Relaxed structures: GaAs0.9375P0.0625/Al0.6875Ga0.3125As0.875P0.125 on GaAs(001)

Each layer is strained to the substrate's lattice, and an alloy is one quasirandom cell.

A superlattice of the two layers (Al18As44Ga30P4), relaxed in r2SCAN:
96
Lattice="7.9917 0 0 0 7.9917 0 0 0 33.7287" pbc="T T T"
Ga 7.982 0.001 0.686
Ga -0.001 3.995 0.702
Ga 3.996 4.001 0.697
Ga 4.007 7.985 0.679
As 1.999 0 2.087
As 5.993 0 2.106
As 1.998 3.996 2.107
As 5.994 3.996 2.11
Ga 1.996 1.994 3.512
Ga 5.996 1.998 3.517
Ga 1.997 5.998 3.508
Ga 5.994 5.994 3.514
As 0.001 1.997 4.937
As 3.994 1.997 4.921
As 0.001 5.996 4.921
As 3.994 5.996 4.919
Ga 3.995 0 6.329
Ga 0.001 4.007 6.342
Ga 3.995 3.997 6.327
Ga 0 7.981 6.344
As 2.006 4.006 7.748
As 5.985 4.006 7.748
As 2.006 7.982 7.748
As 5.985 7.982 7.748
Ga 2 1.998 9.139
Ga 5.99 1.997 9.14
Ga 2.044 5.994 9.18
Ga 5.946 5.995 9.182
As 0.001 1.996 10.546
As 3.994 1.997 10.549
As 0.001 5.995 10.546
P 3.994 5.996 10.548
Ga 0 3.998 11.95
Ga 3.995 4.042 11.911
Ga 3.992 7.946 11.919
Ga 0.003 7.99 11.957
As 2.007 4.004 13.342
As 5.983 4.004 13.339
As 5.983 7.984 13.343
As 2.008 7.983 13.362
Ga 5.98 2 14.742
Ga 2.011 2.01 14.758
Ga 1.997 5.981 14.775
Ga 5.994 5.992 14.758
As 4.004 2.004 16.181
As 7.982 2.008 16.16
As 4.005 5.987 16.18
As 7.982 5.984 16.181
Al 7.988 0.005 17.562
Ga 4.041 3.997 17.607
Al 7.947 3.992 17.601
Al 3.999 7.99 17.578
As 5.997 -0.001 18.983
As 1.996 3.997 18.976
P 5.996 3.996 18.982
As 1.995 7.991 18.978
Al 5.992 2.042 20.35
Al 2.001 2.001 20.384
Al 5.991 5.949 20.355
Al 2.003 5.99 20.391
As 4.004 2.003 21.781
As 7.985 2.002 21.776
As 4.005 5.988 21.801
As 7.984 5.991 21.78
Al 4.004 0.012 23.206
Al 7.984 0.003 23.193
Ga 0 3.994 23.197
Al 3.998 3.983 23.209
As 1.991 0.01 24.614
As 6.001 0.008 24.616
As 1.992 3.985 24.613
As 6 3.988 24.615
Ga 6.039 2 26.045
Ga 1.994 5.986 26.016
Al 6.002 5.993 26.008
Ga 1.951 2.006 26.054
As 4.002 2.002 27.421
P 7.984 2.005 27.424
As 4.006 5.988 27.419
As 7.985 5.987 27.428
Al 3.996 0 28.818
Al 7.99 0.045 28.774
Ga 4.037 3.993 28.844
Al 7.952 3.952 28.806
As 1.987 0.01 30.205
As 6.005 0.007 30.206
As 1.987 3.986 30.202
P 6.006 3.987 30.198
Al 2.001 2.001 31.623
Al 5.993 2.043 31.58
Al 6.007 5.947 31.562
Al 1.986 5.991 31.602
As 4.007 2.006 33.008
As 7.982 2.007 33.007
As 4.006 5.984 32.985
As 7.982 5.984 33.006
